Relaxed structures from a DFT study of Mo-Si divacancy in Mo3Si (Pm-3n)

They can include metastable forms and reference structures, such as a clean host or a free molecule. Learned potentials proposed many of the starting structures, and made any amorphous part.

A periodic cell (Mo95Si31), relaxed in r2SCAN:
126
Lattice="9.7678 9.7678 0 9.7678 0 9.7678 9.7678 0 -9.7678" pbc="T T T"
Si 14.651 4.886 -9.766
Si 12.17 2.443 -7.368
Mo 13.435 4.886 -7.331
Mo 15.876 4.883 -7.326
Si 17.092 7.327 -7.329
Mo 18.315 9.763 -7.319
Mo 20.753 9.763 -7.318
Mo 9.762 2.443 -6.299
Mo 14.648 2.443 -6.099
Mo 14.652 7.327 -6.106
Mo 19.534 7.315 -6.104
Si 9.768 0.02 -4.904
Mo 7.319 1.218 -4.909
Mo 12.213 1.22 -4.908
Mo 12.213 3.666 -4.908
Si 9.768 4.866 -4.904
Si 14.653 4.883 -4.884
Si 19.532 4.868 -4.857
Mo 12.208 6.107 -4.886
Mo 17.095 6.092 -4.885
Mo 17.093 8.542 -4.884
Mo 21.976 8.547 -4.886
Mo 17.099 3.65 -4.846
Mo 9.768 2.443 -3.781
Mo 14.671 2.443 -3.658
Mo 14.652 7.326 -3.663
Mo 19.534 7.327 -3.659
Mo 8.548 0.004 -2.455
Mo 10.992 0.008 -2.455
Si 7.343 2.443 -2.469
Si 12.214 2.443 -2.467
Mo 8.548 4.881 -2.455
Mo 10.992 4.878 -2.455
Mo 3.659 0.004 -2.442
Mo 6.105 0.002 -2.444
Mo 13.439 0.003 -2.446
Mo 15.882 0.024 -2.442
Mo 13.439 4.883 -2.446
Mo 15.882 4.861 -2.443
Mo 18.298 4.86 -2.419
Mo 20.749 4.89 -2.42
Si 12.209 7.327 -2.443
Si 17.093 7.304 -2.443
Si 21.977 7.326 -2.443
Mo 9.767 2.443 -1.255
Mo 4.896 2.443 -1.225
Mo 14.667 2.443 -1.236
Mo 9.767 7.333 -1.221
Mo 14.652 7.327 -1.224
Mo 19.535 7.321 -1.221
Mo 24.419 7.326 -1.224
Mo 19.517 2.443 -1.06
Si 4.883 -0.001 0.002
Si 9.769 0.005 -0.005
Si 14.654 0.003 -0.003
Si 19.536 0.042 0.038
Mo 2.454 1.227 -0.007
Mo 7.33 1.223 -0.007
Mo 12.206 1.225 -0.007
Mo 17.091 1.24 -0.043
Mo 17.091 3.647 -0.043
Mo 7.33 3.663 -0.007
Mo 12.206 3.66 -0.007
Mo 21.99 3.659 -0.007
Si 19.536 4.844 0.038
Si 9.769 4.881 -0.005
Si 14.654 4.883 -0.003
Mo 7.327 6.109 -0.006
Mo 12.208 6.103 -0.004
Mo 17.093 6.099 0.003
Mo 21.979 6.112 0.002
Mo 12.211 8.542 0.002
Mo 17.094 8.545 -0.006
Mo 21.976 8.55 -0.004
Mo 26.86 8.555 0.003
Mo 4.894 2.443 1.218
Mo 9.765 2.443 1.223
Mo 14.648 2.443 1.202
Mo 9.766 7.321 1.226
Mo 14.651 7.327 1.22
Mo 19.534 7.333 1.226
Mo 24.419 7.327 1.22
Mo 3.667 0 2.437
Mo 6.109 0.003 2.442
Mo 8.547 0.005 2.445
Mo 10.985 0.006 2.445
Mo 13.427 0.003 2.442
Mo 15.867 0.001 2.436
Si 12.203 2.443 2.442
Si 17.131 2.443 2.374
Mo 8.547 4.881 2.445
Mo 10.985 4.88 2.445
Mo 13.426 4.882 2.442
Mo 15.867 4.885 2.436
Mo 18.315 4.891 2.449
Mo 20.753 4.891 2.449
Si 12.209 7.326 2.439
Si 17.092 7.326 2.439
Si 21.977 7.327 2.439
Si 7.333 2.443 2.467
Mo 9.769 2.443 3.703
Mo 14.655 2.443 3.654
Mo 14.652 7.327 3.662
Mo 19.534 7.339 3.663
Si 4.885 0.003 4.884
Si 9.765 0.018 4.911
Mo 7.331 1.236 4.922
Mo 12.202 1.224 4.895
Mo 12.202 3.661 4.895
Mo 17.087 3.668 4.859
Si 14.65 4.887 4.88
Mo 12.207 6.104 4.883
Mo 17.093 6.111 4.884
Mo 21.975 8.549 4.883
Mo 17.096 8.561 4.883
Si 24.417 9.766 4.88
Mo 14.648 2.443 6.098
Mo 14.651 7.327 6.105
Mo 19.534 7.327 6.109
Mo 9.733 2.443 6.218
Mo 8.531 0.026 7.349
Si 12.162 2.443 7.343
Mo 13.426 4.881 7.325
Mo 15.873 4.883 7.324
Si 17.093 7.349 7.325
Mo 20.75 9.763 7.348

A periodic cell (Mo95Si31), relaxed in r2SCAN:
126
Lattice="9.7678 9.7678 0 9.7678 0 9.7678 9.7678 0 -9.7678" pbc="T T T"
Si 9.772 0.046 -9.72
Mo 13.415 4.853 -7.335
Mo 15.859 4.884 -7.324
Si 17.093 7.325 -7.329
Mo 20.753 9.714 -7.296
Mo 18.326 9.75 -7.328
Mo 9.832 2.443 -6.306
Mo 14.634 2.443 -6.118
Mo 14.651 7.325 -6.108
Mo 19.534 7.303 -6.106
Si 9.763 0.017 -4.904
Si 14.645 0.003 -4.888
Mo 7.328 1.22 -4.917
Mo 12.208 1.232 -4.947
Mo 12.208 3.654 -4.948
Mo 17.097 3.661 -4.872
Si 14.645 4.883 -4.888
Si 19.534 4.865 -4.856
Mo 12.21 6.101 -4.881
Mo 17.094 6.102 -4.885
Mo 17.094 8.544 -4.888
Mo 21.977 8.553 -4.881
Si 14.657 9.765 -4.886
Mo 9.77 2.443 -3.799
Mo 14.65 2.443 -3.675
Mo 14.651 7.327 -3.665
Mo 19.536 7.326 -3.662
Mo 8.547 0.007 -2.455
Mo 10.991 0.006 -2.46
Si 7.34 2.443 -2.471
Si 12.19 2.443 -2.491
Mo 8.547 4.879 -2.455
Mo 10.991 4.88 -2.46
Mo 3.661 0.005 -2.445
Mo 6.107 0.005 -2.446
Mo 13.428 0.006 -2.442
Mo 15.872 0.003 -2.444
Si 17.117 2.443 -2.422
Mo 13.428 4.88 -2.442
Mo 15.872 4.883 -2.444
Mo 18.311 4.891 -2.418
Mo 20.758 4.894 -2.42
Si 12.212 7.328 -2.442
Si 17.093 7.328 -2.444
Si 21.98 7.326 -2.441
Mo 9.768 2.443 -1.265
Mo 4.891 2.443 -1.212
Mo 14.636 2.443 -1.227
Mo 9.768 7.327 -1.219
Mo 14.651 7.327 -1.224
Mo 19.536 7.327 -1.219
Mo 24.419 7.327 -1.224
Mo 19.538 2.443 -1.017
Si 4.881 0.006 0
Si 9.766 0.013 -0.009
Mo 2.454 1.233 0.01
Mo 7.327 1.226 -0.007
Mo 12.207 1.224 -0.007
Mo 17.085 1.227 -0.009
Mo 7.327 3.661 -0.007
Mo 12.207 3.662 -0.007
Mo 17.085 3.66 -0.009
Mo 21.989 3.653 0.01
Si 19.54 4.84 0.047
Si 4.881 4.88 0
Si 9.766 4.873 -0.008
Si 14.652 4.888 -0.002
Mo 7.324 6.104 -0.001
Mo 12.207 6.107 -0.001
Mo 17.094 6.111 0.002
Mo 21.975 6.097 0.001
Mo 21.975 8.546 -0.001
Mo 26.862 8.543 0.002
Mo 12.207 8.556 0.001
Mo 17.092 8.55 -0.001
Si 24.42 9.766 -0.002
Mo 4.864 2.443 1.232
Mo 9.767 2.443 1.216
Mo 14.652 2.443 1.216
Mo 9.764 7.311 1.222
Mo 14.649 7.33 1.219
Mo 19.532 7.343 1.222
Mo 24.417 7.324 1.219
Mo 3.647 0.033 2.433
Mo 6.092 0.002 2.443
Mo 8.541 0.013 2.446
Mo 10.982 0.003 2.446
Mo 13.427 0.003 2.442
Mo 15.868 0.006 2.436
Si 7.312 2.443 2.443
Si 12.2 2.443 2.444
Si 17.169 2.443 2.405
Mo 8.54 4.873 2.446
Mo 10.982 4.883 2.446
Mo 13.427 4.883 2.442
Mo 15.868 4.88 2.436
Mo 18.326 4.904 2.44
Si 12.216 7.336 2.44
Si 17.093 7.329 2.439
Si 21.984 7.318 2.439
Mo 20.752 4.939 2.471
Mo 9.765 2.443 3.697
Mo 14.655 2.443 3.66
Mo 14.651 7.329 3.66
Mo 19.534 7.351 3.661
Si 9.766 0.021 4.912
Mo 7.329 1.225 4.896
Mo 12.208 1.224 4.894
Mo 12.208 3.662 4.894
Mo 17.095 3.666 4.851
Si 14.656 4.889 4.883
Si 19.531 4.869 4.864
Mo 12.207 6.107 4.882
Mo 17.094 6.11 4.88
Mo 21.975 8.547 4.882
Mo 17.094 8.552 4.883
Mo 14.652 2.443 6.105
Mo 14.651 7.327 6.103
Mo 19.536 7.328 6.105
Mo 9.773 2.443 6.225
Mo 13.429 4.881 7.323
Mo 15.875 4.881 7.322
Si 17.093 7.326 7.324
Mo 20.758 9.759 7.348
Si 12.189 2.443 7.366
Mo 18.311 9.763 7.35

A periodic cell (Mo95Si31), relaxed in r2SCAN:
126
Lattice="9.7678 9.7678 0 9.7678 0 9.7678 9.7678 0 -9.7678" pbc="T T T"
Si 12.148 2.437 -7.387
Mo 13.42 4.882 -7.341
Mo 15.86 4.884 -7.337
Si 17.083 7.328 -7.338
Mo 18.31 9.755 -7.349
Mo 20.73 9.755 -7.349
Mo 9.752 2.439 -6.323
Mo 14.637 2.44 -6.12
Mo 14.636 7.325 -6.115
Mo 19.52 7.318 -6.127
Si 9.752 0.019 -4.937
Mo 7.3 1.219 -4.919
Mo 12.204 1.219 -4.92
Mo 12.2 3.666 -4.921
Mo 17.084 3.662 -4.883
Si 14.637 4.884 -4.895
Si 19.52 4.869 -4.868
Mo 12.193 6.104 -4.895
Mo 17.082 6.102 -4.893
Mo 17.082 8.547 -4.894
Mo 21.959 8.547 -4.894
Mo 9.752 2.436 -3.797
Mo 14.635 2.441 -3.676
Mo 14.636 7.325 -3.674
Mo 19.52 7.325 -3.676
Mo 3.642 -0.001 -2.457
Mo 6.088 0.002 -2.453
Mo 8.533 0.001 -2.465
Mo 10.971 0.001 -2.465
Mo 13.416 0.002 -2.453
Mo 15.862 -0.001 -2.457
Si 7.33 2.442 -2.483
Si 12.174 2.442 -2.483
Mo 8.534 4.88 -2.467
Mo 10.971 4.88 -2.467
Mo 13.411 4.883 -2.454
Mo 15.853 4.883 -2.45
Si 12.192 7.332 -2.451
Si 17.075 7.32 -2.453
Si 21.966 7.32 -2.453
Si 17.094 2.446 -2.435
Mo 18.297 4.881 -2.422
Mo 20.743 4.881 -2.422
Mo 9.752 2.443 -1.268
Mo 4.892 2.443 -1.232
Mo 14.612 2.443 -1.232
Mo 9.752 7.342 -1.22
Mo 14.634 7.326 -1.231
Mo 19.52 7.322 -1.231
Mo 24.406 7.326 -1.231
Mo 19.52 2.377 -1.033
Si 9.752 0.009 -0.015
Mo 2.481 1.224 -0.043
Mo 7.312 1.227 -0.017
Mo 12.192 1.227 -0.018
Mo 17.023 1.224 -0.043
Mo 7.322 3.668 -0.017
Mo 12.182 3.668 -0.017
Mo 17.059 3.651 -0.011
Mo 21.98 3.651 -0.011
Si 19.52 4.807 0.025
Si 9.752 4.897 -0.014
Si 14.634 4.884 -0.01
Si 24.406 4.884 -0.01
Mo 7.311 6.117 -0.014
Mo 12.193 6.117 -0.014
Mo 17.083 6.108 -0.007
Mo 21.957 6.108 -0.007
Mo 17.08 8.55 -0.013
Mo 21.96 8.55 -0.013
Mo 12.162 8.562 -0.004
Mo 26.878 8.562 -0.004
Si 14.627 9.76 -0.011
Si 24.413 9.76 -0.011
Mo 4.884 2.444 1.208
Mo 9.752 2.441 1.213
Mo 14.62 2.444 1.207
Mo 9.752 7.345 1.197
Mo 14.634 7.327 1.21
Mo 19.52 7.325 1.213
Mo 24.407 7.327 1.21
Mo 3.639 0.002 2.428
Mo 6.088 0.001 2.43
Mo 8.533 0.002 2.436
Mo 10.971 0.002 2.436
Mo 13.417 0.001 2.43
Mo 15.866 0.002 2.428
Si 7.322 2.442 2.438
Si 12.183 2.442 2.437
Si 17.123 2.437 2.381
Mo 8.535 4.882 2.436
Mo 10.97 4.881 2.436
Mo 13.413 4.884 2.431
Mo 15.852 4.882 2.428
Mo 18.304 4.891 2.438
Mo 20.737 4.892 2.438
Si 12.19 7.328 2.429
Si 17.075 7.324 2.431
Si 21.965 7.325 2.431
Mo 14.636 2.44 3.648
Mo 9.752 2.441 3.695
Mo 14.636 7.325 3.653
Mo 19.52 7.34 3.656
Mo 17.072 3.666 4.847
Si 9.752 0.019 4.92
Mo 7.315 1.218 4.889
Mo 12.189 1.218 4.889
Mo 12.188 3.662 4.884
Si 14.635 4.883 4.873
Si 19.52 4.859 4.852
Mo 12.19 6.102 4.875
Mo 17.08 6.104 4.873
Mo 17.083 8.548 4.872
Mo 21.957 8.548 4.871
Si 14.635 9.765 4.871
Si 24.405 9.765 4.87
Mo 14.637 2.441 6.091
Mo 14.636 7.325 6.094
Mo 19.52 7.327 6.104
Mo 9.752 2.439 6.228
Si 12.178 2.446 7.333
Mo 13.419 4.883 7.317
Mo 15.861 4.883 7.314
Si 17.08 7.332 7.317
Mo 8.541 0 7.377
Mo 10.963 0 7.376

A periodic cell (Mo95Si31), relaxed in r2SCAN:
126
Lattice="9.7678 9.7678 0 9.7678 0 9.7678 9.7678 0 -9.7678" pbc="T T T"
Mo 12.096 2.537 -7.552
Mo 13.444 4.933 -7.302
Mo 15.879 4.877 -7.328
Si 17.096 7.323 -7.328
Mo 18.318 9.759 -7.318
Mo 20.746 9.758 -7.318
Mo 9.77 2.455 -6.305
Mo 14.656 2.451 -6.099
Mo 14.658 7.334 -6.103
Mo 19.537 7.308 -6.106
Si 9.76 0.016 -4.897
Mo 7.317 1.22 -4.907
Mo 12.214 1.222 -4.909
Mo 12.215 3.664 -4.897
Mo 17.105 3.664 -4.864
Si 14.656 4.885 -4.88
Si 19.54 4.865 -4.857
Mo 12.209 6.108 -4.876
Mo 17.097 6.106 -4.884
Mo 17.095 8.545 -4.886
Mo 21.975 8.551 -4.892
Mo 9.767 2.441 -3.779
Mo 14.652 2.438 -3.665
Mo 14.653 7.326 -3.663
Mo 19.537 7.323 -3.663
Mo 3.67 0.01 -2.462
Mo 8.546 0.005 -2.452
Si 7.34 2.444 -2.468
Si 12.193 2.43 -2.465
Mo 8.548 4.881 -2.454
Mo 10.991 4.882 -2.453
Mo 6.108 0.001 -2.449
Mo 15.874 0 -2.437
Si 17.122 2.445 -2.416
Mo 13.429 4.881 -2.442
Mo 15.871 4.883 -2.439
Mo 18.304 4.891 -2.423
Mo 20.764 4.9 -2.417
Si 12.21 7.34 -2.433
Si 17.093 7.327 -2.444
Si 21.977 7.306 -2.419
Mo 20.759 9.756 -2.45
Mo 23.2 9.754 -2.437
Mo 9.774 2.437 -1.259
Mo 4.9 2.432 -1.228
Mo 14.634 2.435 -1.22
Mo 9.772 7.332 -1.221
Mo 14.644 7.332 -1.224
Mo 19.529 7.316 -1.225
Mo 24.422 7.304 -1.224
Mo 19.576 2.432 -1.042
Mo 2.461 1.347 -0.051
Si 4.873 0.007 -0.011
Si 19.548 0.041 0.026
Mo 7.341 1.222 -0.008
Mo 12.207 1.187 -0.007
Mo 17.091 1.226 -0.008
Mo 12.207 3.649 -0.007
Mo 7.334 3.658 -0.01
Mo 17.088 3.655 -0.005
Si 9.776 4.872 -0.007
Si 14.645 4.882 -0.001
Si 19.519 4.885 0.025
Si 24.382 4.855 -0.003
Mo 21.965 5.904 0.029
Mo 7.325 6.099 -0.002
Mo 12.208 6.117 -0.002
Mo 17.085 6.112 0.002
Mo 21.975 8.429 -0.002
Mo 17.09 8.549 -0.002
Mo 26.868 8.539 0.003
Mo 12.204 8.614 0.002
Si 24.408 9.748 0
Si 19.553 9.763 -0.006
Mo 4.906 2.439 1.205
Mo 9.769 2.437 1.217
Mo 14.648 2.437 1.211
Mo 9.768 7.317 1.221
Mo 14.649 7.331 1.218
Mo 19.512 7.343 1.226
Mo 24.433 7.315 1.219
Mo 3.663 0.008 2.438
Mo 6.098 0.009 2.444
Mo 8.543 0.017 2.444
Mo 15.869 0.004 2.433
Si 12.202 2.435 2.438
Si 17.129 2.44 2.397
Mo 8.555 4.874 2.446
Mo 10.986 4.88 2.442
Mo 13.423 4.883 2.437
Mo 15.857 4.882 2.439
Mo 18.3 4.889 2.448
Si 12.211 7.333 2.427
Si 17.087 7.332 2.443
Si 21.982 7.342 2.419
Mo 20.749 9.766 2.442
Mo 23.196 9.762 2.438
Si 7.33 2.445 2.454
Mo 20.739 4.973 2.476
Mo 9.769 2.444 3.69
Mo 14.65 2.44 3.656
Mo 14.648 7.325 3.663
Mo 19.524 7.35 3.667
Si 4.884 0.001 4.885
Si 9.767 0.022 4.904
Si 14.653 0.002 4.877
Mo 7.336 1.225 4.904
Mo 12.206 1.225 4.899
Mo 12.205 3.667 4.89
Mo 17.079 3.668 4.864
Si 14.648 4.883 4.883
Si 19.523 4.87 4.872
Mo 12.207 6.104 4.87
Mo 17.087 6.11 4.883
Mo 17.093 8.55 4.888
Mo 21.973 8.552 4.876
Mo 14.646 2.445 6.093
Mo 14.65 7.324 6.104
Mo 19.535 7.325 6.108
Mo 9.773 2.445 6.219
Mo 10.993 0 7.326
Mo 13.429 4.892 7.319
Mo 15.88 4.88 7.325
Si 17.09 7.326 7.327
Mo 18.315 9.765 7.349
Si 12.198 2.491 7.372
